Relaxed point defects in Zr2AuIn (P4/mmm)

Each is one defect in a periodic cell, named by the atoms that it adds and removes. Nearby atoms may have rearranged, and its site needn't be the most stable one. Unless it was free, the lattice is the bulk crystal's, which may come from another functional.

One Zr vacancy (Au12In12Zr23), relaxed in r2SCAN:
47
Lattice="-6.2765 0 8.4062 -3.1383 6.2765 -8.4062 -6.2765 0 -16.8124" pbc="T T T"
In -7.868 4.727 -21.046
Zr -9.407 3.149 -18.813
Au -7.856 1.579 -16.854
Au -10.978 4.717 -16.797
Au -7.806 4.71 -16.796
Zr -6.274 3.017 -14.872
Zr -9.399 3.123 -14.834
In -4.73 1.549 -12.64
In -10.966 1.553 -12.625
In -7.817 1.551 -12.631
In -10.992 4.711 -12.63
In -7.841 4.684 -12.624
Zr -9.38 0 -10.432
Zr -6.259 0 -10.361
Zr -12.545 3.139 -10.422
Zr -9.415 3.143 -10.386
Zr -6.269 3.127 -10.407
Au -10.966 1.575 -8.443
Au -7.84 1.559 -8.391
Au -4.668 1.566 -8.39
Au -11.016 4.716 -8.393
Au -7.842 4.729 -8.402
Au -4.718 4.698 -8.447
Zr -9.513 0 -6.458
Zr -3.135 3.26 -6.466
Zr -6.281 0 -6.427
Zr -3.14 0 -6.401
Zr -9.424 3.129 -6.42
Zr -6.261 3.154 -6.428
In -7.853 1.565 -4.224
In -4.703 1.592 -4.218
In -10.981 4.697 -4.22
In -7.828 4.723 -4.219
In -4.679 4.726 -4.225
Zr -9.428 0 -2.026
Zr -6.289 0 -1.998
Zr -3.147 0 -2.029
Zr -9.406 3.137 -2.015
Zr -6.277 3.134 -1.98
Au -4.704 1.547 0.004
Au -7.878 1.561 0.014
Au -7.828 4.701 -0.037
Zr -3.026 0 1.947
Zr -6.265 0 1.963
Zr -6.285 3.147 1.986
In -7.843 1.579 4.186
Zr -6.27 0 6.465

One Au vacancy (Au11In12Zr24), relaxed in r2SCAN:
47
Lattice="-6.2765 0 8.4062 -3.1383 6.2765 -8.4062 -6.2765 0 -16.8124" pbc="T T T"
Zr -9.412 6.274 -23.281
Zr -9.396 3.141 -18.804
Zr -12.556 6.274 -18.75
Au -7.824 1.569 -16.813
Au -10.968 4.671 -16.814
Au -7.862 4.744 -16.81
Zr -6.273 3.141 -14.875
Zr -12.562 6.271 -14.879
Zr -9.404 3.133 -14.817
Zr -9.434 6.273 -14.82
In -10.98 1.569 -12.574
In -7.846 1.569 -12.609
In -14.114 4.712 -12.62
In -10.992 4.703 -12.599
In -7.846 4.696 -12.609
Zr -6.288 0.006 -10.402
Zr -6.288 3.133 -10.402
Zr -6.258 6.273 -10.398
Zr -12.544 3.144 -10.339
Zr -9.418 3.141 -10.344
Au -7.867 1.569 -8.406
Au -4.743 1.569 -8.398
Au -10.984 4.735 -8.406
Au -7.83 4.744 -8.408
Au -4.723 4.671 -8.404
Zr -9.424 3.144 -6.473
Zr -3.139 0.003 -6.411
Zr -6.295 3.141 -6.414
Zr -3.139 3.135 -6.411
In -10.988 1.569 -4.238
In -7.866 1.569 -4.218
In -4.707 1.569 -4.203
In -10.976 4.703 -4.214
In -7.854 4.712 -4.193
In -4.707 4.718 -4.203
Zr -9.424 0.007 -1.994
Zr -6.276 0.003 -1.995
Zr -9.424 3.132 -1.994
Zr -6.276 3.135 -1.995
Zr -9.405 6.271 -1.933
Au -7.846 1.569 0
Au -4.672 1.569 -0.008
Au -7.846 4.68 0
Zr -6.267 0.007 1.994
Zr -3.127 0.006 1.995
Zr -6.267 3.132 1.994
In -7.825 1.569 4.218

One In vacancy (Au12In11Zr24), relaxed in r2SCAN:
47
Lattice="-6.2765 0 8.4062 -3.1383 6.2765 -8.4062 -6.2765 0 -16.8124" pbc="T T T"
Zr -9.412 6.262 -23.196
In -7.846 4.764 -21.016
Zr -9.413 3.135 -18.8
Zr -9.419 6.264 -18.829
Au -7.83 1.569 -16.81
Au -10.984 4.708 -16.812
Au -7.835 4.703 -16.803
Zr -9.405 3.141 -14.837
Zr -6.274 3.153 -14.79
Zr -12.548 6.264 -14.796
In -10.948 1.569 -12.602
In -7.768 1.569 -12.609
In -10.969 4.692 -12.612
In -7.861 4.722 -12.607
In -4.707 4.651 -12.609
Zr -9.41 0.005 -10.376
Zr -12.543 3.129 -10.388
Zr -9.41 3.133 -10.376
Zr -6.281 3.151 -10.423
Zr -12.556 6.262 -10.429
Zr -9.424 6.274 -10.382
Au -4.714 1.569 -8.524
Au -7.846 1.569 -8.406
Au -10.995 4.711 -8.415
Au -7.846 4.706 -8.406
Au -4.697 4.711 -8.397
Au -10.977 1.569 -8.288
Zr -6.281 0.005 -6.436
Zr -3.148 0.009 -6.425
Zr -6.281 3.133 -6.436
Zr -3.148 3.129 -6.425
Zr -9.41 3.151 -6.389
Zr -6.267 6.274 -6.431
In -7.923 1.569 -4.203
In -4.743 1.569 -4.211
In -1.569 1.569 -4.203
In -7.831 4.722 -4.206
In -4.722 4.692 -4.2
Zr -3.137 0.004 -1.987
Zr -6.286 3.141 -1.976
Zr -9.417 3.153 -2.023
Au -7.861 1.569 -0.002
Au -4.707 1.569 0
Au -7.856 4.703 -0.009
Zr -6.278 0.004 1.987
Zr -6.278 3.135 1.987
Zr -6.266 0.009 6.425
